Relaxed structures from a DFT study of the aqueous cleavage of the Si-Si bond of Si(SiH3)F2-SiH3 (a cluster model of silicon) by water; 3 further explicit waters

They can include metastable forms and fragments. Learned potentials proposed many of the starting structures.

The reactants' complex (2 F, 14 H, 4 O and 3 Si atoms, singlet), relaxed in B3LYP-D4 in a continuum of water:
23
pbc="F F F"
F 1.181 -1.028 -0.739
Si 1.489 0.522 -1.142
F 2.845 0.316 -2.052
Si -0.138 1.34 -2.632
Si 2.182 1.764 0.732
O -0.714 0.679 0.406
O -2.374 -1.263 -0.462
O -1.151 -3.054 1.211
O -0.152 -0.912 2.611
H 0.471 1.586 -3.967
H -0.684 2.619 -2.113
H -1.237 0.353 -2.779
H 3.562 2.275 0.52
H 2.169 0.904 1.943
H 1.269 2.916 0.933
H -1.385 0.031 0.057
H -1.195 1.507 0.554
H -1.987 -1.996 0.08
H -2.149 -1.476 -1.381
H -1.751 -3.558 1.781
H -0.757 -2.36 1.796
H -0.3 -0.254 1.89
H 0.806 -0.911 2.755

The products' complex (2 F, 14 H, 4 O and 3 Si atoms, singlet), relaxed in B3LYP-D4 in a continuum of water:
23
pbc="F F F"
F -1.37 -2.812 -1.651
Si -1.471 -1.273 -1.157
F -1.837 -0.495 -2.527
Si -3.157 -1.045 0.439
Si -0.485 2.375 0.424
O 3.48 0.12 0.473
O 2.099 -0.083 -1.854
O -0.04 -0.779 -0.617
O 1.301 -0.904 1.82
H -3.517 0.388 0.557
H -4.339 -1.833 0.011
H -2.649 -1.552 1.737
H 0.951 2.211 0.099
H -0.728 3.769 0.874
H -1.311 2.107 -0.778
H 2.743 -0.193 1.053
H 3.634 1.041 0.734
H 0.776 -0.533 -1.18
H 2.491 -0.791 -2.388
H 2.696 0.019 -1.066
H -0.868 1.443 1.511
H 0.709 -0.886 1.036
H 0.893 -0.292 2.452

An intermediate (2 F, 14 H, 4 O and 3 Si atoms, singlet), relaxed in B3LYP-D4 in a continuum of water:
23
pbc="F F F"
F -0.666 -0.801 1.437
Si 0.349 0.637 1.178
F 1.299 2.101 0.888
Si 1.967 -0.605 -0.003
Si 0.44 1.101 3.485
O -0.145 0.012 -3.597
O -0.939 1.294 0.25
O -1.886 -0.092 -1.689
O -1.737 -2.338 -0.474
H 2.052 -0.117 -1.413
H 1.708 -2.072 -0.069
H 3.326 -0.426 0.584
H -0.084 2.471 3.765
H -0.321 0.153 4.347
H 1.853 1.084 3.961
H 0.747 0.067 -3.216
H -0.233 0.807 -4.147
H -1.537 0.502 -0.927
H -0.751 2.195 -0.057
H -1.205 -0.039 -2.448
H -1.858 -1.048 -1.309
H -1.089 -2.955 -0.851
H -1.291 -1.931 0.305

An intermediate (2 F, 14 H, 4 O and 3 Si atoms, singlet), relaxed in B3LYP-D4 in a continuum of water:
23
pbc="F F F"
F 1.36 0.179 -1.298
Si 0.841 1.417 -0.337
F 1.974 2.51 -1.018
Si 1.821 1.575 1.795
Si -0.971 2.702 -1.112
O -0.546 -3.272 -1.105
O -0.487 0.077 0.412
O -2.005 -0.995 -1.458
O 0.668 -2.234 1.21
H 1.609 2.955 2.313
H 1.28 0.619 2.796
H 3.29 1.358 1.685
H -2.311 2.17 -0.752
H -0.852 4.075 -0.551
H -0.895 2.816 -2.595
H -0.103 -3.026 -0.263
H -1.009 -4.102 -0.916
H -1.136 -0.276 -0.273
H -0.062 -0.739 0.79
H -1.59 -1.893 -1.396
H -2.936 -1.121 -1.218
H 1.639 -2.209 1.211
H 0.422 -2.586 2.081

An intermediate (2 F, 14 H, 4 O and 3 Si atoms, singlet), relaxed in B3LYP-D4 in a continuum of water:
23
pbc="F F F"
F -1.757 -0.049 -3.065
Si -1.334 0.099 -1.513
F -1.55 1.68 -1.245
Si -2.718 -1.167 -0.121
Si 1.01 -2.463 0.773
O 2.039 1.847 -1.413
O 0.333 0.672 1.977
O 1.189 2.709 0.776
O 0.253 -0.22 -1.407
H -4.134 -0.915 -0.489
H -2.476 -0.748 1.281
H -2.392 -2.602 -0.295
H 2.418 -2.743 1.264
H 0.23 -2.969 1.974
H 0.83 -3.659 -0.143
H 1.853 2.447 -2.154
H 1.574 2.394 -0.159
H -0.632 0.681 2.086
H 0.528 -0.157 1.467
H 0.826 1.863 1.28
H 1.92 3.082 1.299
H 1.441 1.07 -1.541
H 0.549 -0.851 -0.633
